Relaxed structures from a DFT study of CHF3 adsorbed on a free monolayer of MoS2, with one top S in 16 missing

They can include metastable forms and reference structures, such as a clean host or a free molecule. Learned potentials proposed many of the starting structures, and made any amorphous part.

A slab (CF3HMo16S31), relaxed in r2SCAN+rVV10 with the first atom held:
52
Lattice="12.6927 0 0 -6.3464 10.9922 0 0 0 20" pbc="T T F"
S 1.587 0.916 5.052
S 6.33 9.175 4.999
S 4.747 0.935 5.101
S 7.912 0.934 5.101
S 11.074 0.915 5.053
S -0.016 3.679 5.076
S 3.167 3.675 5.09
S 6.33 3.676 5.101
S 9.493 3.675 5.09
S -1.605 6.43 5.076
S 1.573 6.43 5.076
S 4.767 6.423 5.051
S 7.893 6.423 5.051
S -3.197 9.199 5.051
S -0.016 9.188 5.09
S 3.165 9.198 5.051
Mo -0.016 1.819 6.606
Mo 3.152 1.838 6.645
Mo 9.507 1.838 6.644
Mo -1.608 4.594 6.632
Mo 1.575 4.594 6.633
Mo 4.75 4.606 6.644
Mo 7.91 4.606 6.644
Mo -0.016 7.35 6.632
Mo -3.217 7.36 6.606
Mo 3.185 7.36 6.607
Mo 6.331 7.399 6.568
Mo -4.825 10.065 6.567
Mo -1.615 10.093 6.644
Mo 1.583 10.093 6.644
Mo 4.793 10.063 6.567
Mo 6.33 1.848 6.66
S 1.524 0.861 8.161
S 4.733 0.925 8.209
S 7.927 0.925 8.208
S 11.135 0.861 8.16
S -0.016 3.659 8.172
S 3.153 3.683 8.197
S 6.33 3.693 8.209
S 9.507 3.683 8.197
S -1.623 6.44 8.171
S 1.59 6.44 8.172
S 4.784 6.503 8.161
S 7.877 6.504 8.162
S -3.276 9.172 8.16
S -0.017 9.171 8.196
S 3.243 9.172 8.162
F 6.282 8.87 10.154
H 6.18 10.825 10.58
C 6.56 9.886 10.989
F -4.806 9.942 11.15
F 6 9.619 12.172

A slab (CF3HMo16S31), relaxed in r2SCAN+rVV10 with the first atom held:
52
Lattice="12.6927 0 0 -6.3464 10.9922 0 0 0 20" pbc="T T F"
S 1.587 0.916 5.052
S 6.33 9.178 5.003
S 4.748 0.937 5.101
S 7.914 0.937 5.1
S 11.075 0.916 5.051
S -0.015 3.678 5.077
S 3.168 3.675 5.092
S 6.331 3.678 5.102
S 9.494 3.677 5.09
S -1.603 6.43 5.075
S 1.574 6.43 5.076
S 4.768 6.425 5.052
S 7.895 6.424 5.052
S -3.194 9.2 5.051
S -0.014 9.189 5.089
S 3.166 9.201 5.051
Mo -0.016 1.817 6.607
Mo 3.152 1.838 6.646
Mo 9.509 1.839 6.644
Mo -1.606 4.595 6.633
Mo 1.576 4.595 6.633
Mo 4.751 4.608 6.645
Mo 7.911 4.608 6.646
Mo -3.214 7.36 6.606
Mo -0.014 7.351 6.632
Mo 3.186 7.362 6.606
Mo 6.332 7.4 6.57
Mo -4.821 10.065 6.568
Mo -1.611 10.095 6.643
Mo 1.584 10.095 6.643
Mo 4.791 10.068 6.57
Mo 6.331 1.85 6.66
S 1.523 0.859 8.164
S 4.735 0.927 8.209
S 7.929 0.927 8.208
S 11.135 0.864 8.162
S -0.016 3.659 8.173
S 3.154 3.684 8.198
S 6.331 3.694 8.21
S 9.508 3.684 8.197
S -1.62 6.44 8.172
S 1.591 6.441 8.172
S 4.783 6.507 8.163
S 7.88 6.505 8.163
S -3.268 9.173 8.16
S -0.014 9.173 8.196
S 3.241 9.175 8.161
H 7.09 9.047 9.827
F 5.421 9.713 10.715
C 6.561 9.009 10.783
F 6.253 7.746 11.102
F -5.378 9.521 11.76

A slab (CF3HMo16S31), relaxed in r2SCAN+rVV10 with the first atom held:
52
Lattice="12.6927 0 0 -6.3464 10.9922 0 0 0 20" pbc="T T F"
S 1.587 0.916 5.052
S 6.331 9.177 4.998
S 4.749 0.935 5.102
S 7.914 0.935 5.102
S 11.075 0.916 5.051
S -0.015 3.679 5.077
S 3.168 3.675 5.091
S 6.332 3.676 5.102
S 9.495 3.675 5.091
S -1.603 6.429 5.077
S 1.574 6.43 5.078
S 4.768 6.424 5.052
S 7.895 6.423 5.052
S -3.195 9.199 5.053
S -0.014 9.188 5.091
S 3.165 9.2 5.052
Mo -0.016 1.817 6.608
Mo 3.154 1.838 6.645
Mo 9.51 1.838 6.645
Mo -1.606 4.594 6.634
Mo 1.576 4.594 6.634
Mo 4.752 4.607 6.645
Mo 7.912 4.607 6.645
Mo -3.215 7.359 6.608
Mo -0.015 7.35 6.634
Mo 3.187 7.361 6.608
Mo 6.332 7.401 6.567
Mo -4.825 10.064 6.566
Mo -1.612 10.094 6.645
Mo 1.585 10.094 6.645
Mo 4.794 10.066 6.567
Mo 6.332 1.849 6.662
S 1.525 0.86 8.161
S 4.734 0.927 8.21
S 7.93 0.926 8.21
S 11.137 0.86 8.162
S -0.015 3.658 8.174
S 3.155 3.683 8.198
S 6.332 3.694 8.21
S 9.509 3.683 8.198
S -1.621 6.439 8.173
S 1.592 6.44 8.173
S 4.786 6.506 8.162
S 7.878 6.505 8.162
S -3.274 9.172 8.161
S -0.014 9.172 8.198
S 3.246 9.174 8.162
F 6.343 9.089 10.079
H -4.702 10.01 10.755
C 6.959 9.799 11.041
F 6.274 10.933 11.223
F 6.914 9.09 12.173

A slab (CF3HMo16S31), relaxed in r2SCAN+rVV10 with the first atom held:
52
Lattice="12.6927 0 0 -6.3464 10.9922 0 0 0 20" pbc="T T F"
S 1.587 0.916 5.052
S 6.331 9.178 4.999
S 4.749 0.935 5.104
S 7.915 0.935 5.104
S 11.075 0.915 5.053
S -0.015 3.679 5.078
S 3.168 3.675 5.093
S 6.332 3.676 5.104
S 9.495 3.675 5.093
S -1.603 6.43 5.079
S 1.574 6.43 5.079
S 4.768 6.424 5.053
S 7.895 6.423 5.054
S -3.194 9.2 5.054
S -0.014 9.189 5.093
S 3.165 9.2 5.054
Mo -0.015 1.817 6.608
Mo 3.153 1.837 6.646
Mo 9.511 1.837 6.648
Mo -1.606 4.594 6.636
Mo 1.577 4.594 6.635
Mo 4.752 4.607 6.646
Mo 7.912 4.606 6.648
Mo -3.215 7.36 6.608
Mo -0.014 7.35 6.636
Mo 3.186 7.361 6.609
Mo 6.331 7.402 6.568
Mo -4.824 10.066 6.568
Mo -1.612 10.094 6.647
Mo 1.585 10.094 6.648
Mo 4.794 10.065 6.569
Mo 6.332 1.848 6.664
S 1.525 0.86 8.163
S 4.733 0.927 8.212
S 7.93 0.926 8.212
S 11.139 0.859 8.164
S -0.015 3.658 8.175
S 3.154 3.683 8.199
S 6.331 3.693 8.212
S 9.509 3.682 8.2
S -1.621 6.44 8.175
S 1.592 6.44 8.175
S 4.785 6.506 8.164
S 7.878 6.505 8.163
S -3.274 9.174 8.162
S -0.014 9.172 8.2
S 3.246 9.173 8.165
F 6.312 9.123 10.084
H 7.936 8.172 10.776
C 7.231 8.959 11.052
F -4.828 10.124 11.224
F 6.592 8.652 12.185
